Relaxed crystal structures

BaAu5Si2 (Pnma), relaxed in r2SCAN:
{"group": "Pnma", "cell": {"a": 8.974, "b": 6.929, "c": 10.781}, "sites": [["Ba", "4c", 0.2076, 0.25, 0.1007], ["Au", "4c", 0.3395, 0.25, 0.6579], ["Au", "8d", 0.0808, 0.0451, 0.3898], ["Au", "8d", 0.1108, 0.0374, 0.8243], ["Si", "4c", 0.064, 0.25, 0.6276], ["Si", "4c", 0.3112, 0.25, 0.4345]]}

BaAu2Sn2 (P4/nmm), relaxed in r2SCAN:
{"group": "P4/nmm", "origin": 2, "cell": {"a": 4.844, "c": 11.214}, "sites": [["Ba", "2c", 0.25, 0.25, 0.2421], ["Au", "2a", 0.75, 0.25, 0], ["Au", "2c", 0.25, 0.25, 0.6303], ["Sn", "2b", 0.75, 0.25, 0.5], ["Sn", "2c", 0.25, 0.25, 0.876]]}

BaAu3Zn2 (Cmcm), relaxed in r2SCAN:
{"group": "Cmcm", "cell": {"a": 10.968, "b": 8.642, "c": 5.489}, "sites": [["Ba", "4c", 0, 0.178, 0.25], ["Au", "4c", 0, 0.5724, 0.25], ["Au", "8g", 0.1918, 0.7842, 0.25], ["Zn", "8e", 0.2972, 0, 0]]}

BaAu3Zn2 (P6/mmm), relaxed in r2SCAN:
{"group": "P6/mmm", "cell": {"a": 6.057, "c": 3.999}, "sites": [["Ba", "1a", 0, 0, 0], ["Zn", "2c", "1/3", "2/3", 0], ["Au", "3g", 0.5, 0, 0.5]]}

BaAg2Au3 (P6/mmm), relaxed in r2SCAN:
{"group": "P6/mmm", "cell": {"a": 5.833, "c": 4.545}, "sites": [["Ba", "1a", 0, 0, 0], ["Ag", "2c", "1/3", "2/3", 0], ["Au", "3g", 0.5, 0, 0.5]]}

BaAu4Ga4 (P42/nmc), relaxed in r2SCAN:
{"group": "P4_2/nmc", "origin": 2, "cell": {"a": 6.497, "c": 8.884}, "sites": [["Ba", "2a", 0.75, 0.25, 0.75], ["Au", "8g", 0.25, 0.0378, 0.5781], ["Ga", "8g", 0.25, 0.0189, 0.8721]]}

BaAu4Ga4 (I4/m), relaxed in r2SCAN:
{"group": "I4/m", "cell": {"a": 8.912, "c": 4.865}, "sites": [["Ba", "2b", 0, 0, 0.5], ["Au", "8h", 0.3005, 0.1639, 0], ["Ga", "8h", 0.111, 0.3849, 0]]}
